Relaxed crystal structures

W2N (P63/mmc), relaxed in r2SCAN+rVV10:
{"group": "P6_3/mmc", "cell": {"a": 2.844, "c": 10.311}, "sites": [["W", "4f", "1/3", "2/3", 0.6117], ["N", "2c", "1/3", "2/3", 0.25]]}

LiN2 (P63/mmc), relaxed in r2SCAN+rVV10:
{"group": "P6_3/mmc", "cell": {"a": 2.868, "c": 7.997}, "sites": [["Li", "2c", "1/3", "2/3", 0.25], ["N", "4e", 0, 0, 0.0722]]}

Mo3N2 (R-3m), relaxed in r2SCAN+rVV10:
{"group": "R-3m", "cell": {"a": 2.845, "c": 23.844}, "sites": [["Mo", "3a", 0, 0, 0], ["Mo", "6c", 0, 0, 0.1178], ["N", "6c", 0, 0, 0.2724]]}

Mo3N2 (Immm), relaxed in r2SCAN+rVV10:
{"group": "Immm", "cell": {"a": 2.836, "b": 9.328, "c": 4.176}, "sites": [["Mo", "2a", 0, 0, 0], ["Mo", "4g", 0, 0.3595, 0], ["N", "4h", 0, 0.3215, 0.5]]}
